Relaxed structures: Na4SrCS

In Na4SrCS, every Sr atom was replaced by Ca or Ba. Each began in the structure of Na4SrCS, and the atoms and the lattice relaxed within its symmetry.

Na4BaCS (P-6m2), held on the lattice of Na4SrCS, relaxed in PBEsol (GPAW):
{"group": "P-6m2", "cell": {"a": 4.707, "c": 8.477}, "sites": [["Ba", "1b", 0, 0, 0.5], ["C", "1f", "2/3", "1/3", 0.5], ["Na", "2h", "1/3", "2/3", 0.3133], ["Na", "2i", "2/3", "1/3", 0.1582], ["S", "1c", "1/3", "2/3", 0]]}
